Relaxed crystal structures

LiPSe2 (Cc), relaxed in HSE06:
{"group": "Cc", "cell": {"a": 12.295, "b": 5.603, "c": 5.462, "beta": 111.97}, "sites": [["Li", "4a", 0, 0.2231, 0], ["P", "4a", 0.2094, 0.2951, 0.6609], ["Se", "4a", 0.0157, 0.2681, 0.5186], ["Se", "4a", 0.2522, 0.3074, 0.2801]]}

LiAsSe2 (Cc), relaxed in HSE06:
{"group": "Cc", "cell": {"a": 12.504, "b": 5.639, "c": 5.581, "beta": 112.55}, "sites": [["Li", "4a", 0, 0.2297, 0], ["As", "4a", 0.215, 0.2867, 0.6735], ["Se", "4a", 0.0139, 0.2649, 0.5189], ["Se", "4a", 0.2564, 0.2914, 0.2761]]}

LiSbSe2 (C2/c), relaxed in HSE06:
{"group": "C2/c", "cell": {"a": 8.098, "b": 8.263, "c": 7.057, "beta": 125.18}, "sites": [["Li", "4e", 0, 0.6265, 0.25], ["Sb", "4e", 0, 0.1482, 0.25], ["Se", "8f", 0.2419, 0.3542, 0.2498]]}

NaSbSe2 (C2/c), relaxed in HSE06:
{"group": "C2/c", "cell": {"a": 8.478, "b": 8.718, "c": 7.492, "beta": 127.09}, "sites": [["Na", "4e", 0, 0.6131, 0.25], ["Sb", "4e", 0, 0.1526, 0.25], ["Se", "8f", 0.2405, 0.343, 0.2654]]}

NaSbS2 (C2/c), relaxed in HSE06:
{"group": "C2/c", "cell": {"a": 8.303, "b": 8.414, "c": 7.186, "beta": 128.18}, "sites": [["Na", "4e", 0, 0.6154, 0.25], ["Sb", "4e", 0, 0.1502, 0.25], ["S", "8f", 0.2303, 0.3368, 0.2616]]}

NaSbTe2 (R-3m), relaxed in HSE06:
{"group": "R-3m", "cell": {"a": 4.385, "c": 22.681}, "sites": [["Na", "3a", 0, 0, 0], ["Sb", "3b", 0, 0, 0.5], ["Te", "6c", 0, 0, 0.2431]]}

LiAsSe2 (Cc), relaxed in HSE06:
{"group": "Cc", "cell": {"a": 7.655, "b": 8.161, "c": 7.089, "beta": 124.97}, "sites": [["Li", "4a", 0, 0.6287, 0.25], ["As", "4a", -0.0039, 0.1696, 0.2747], ["Se", "4a", 0.2846, 0.3441, 0.3406], ["Se", "4a", 0.7829, 0.3632, 0.3023]]}

NaAsTe2 (C2/c), relaxed in HSE06:
{"group": "C2/c", "cell": {"a": 8.582, "b": 9.375, "c": 7.381, "beta": 121.06}, "sites": [["Na", "4e", 0, 0.1418, 0.25], ["As", "4e", 0, 0.5772, 0.25], ["Te", "8f", 0.2219, 0.4051, 0.2155]]}

NaSbSe2 (Fdd2), relaxed in HSE06:
{"group": "Fdd2", "cell": {"a": 11.991, "b": 8.459, "c": 8.474}, "sites": [["Na", "8a", 0, 0, 0.47], ["Sb", "8a", 0, 0, -0.0059], ["Se", "16b", 0.0097, 0.2289, 0.1984]]}

NaSbTe2 (Fdd2), relaxed in HSE06:
{"group": "Fdd2", "cell": {"a": 12.841, "b": 8.934, "c": 9.115}, "sites": [["Na", "8a", 0, 0, 0.47], ["Sb", "8a", 0, 0, 0.002], ["Te", "16b", 0.0106, 0.237, 0.2054]]}

LiSbSe2 (Fdd2), relaxed in HSE06:
{"group": "Fdd2", "cell": {"a": 11.487, "b": 8.044, "c": 8.187}, "sites": [["Li", "8a", 0, 0, 0.48], ["Sb", "8a", 0, 0, -0.0026], ["Se", "16b", -0.0001, 0.2426, 0.2104]]}
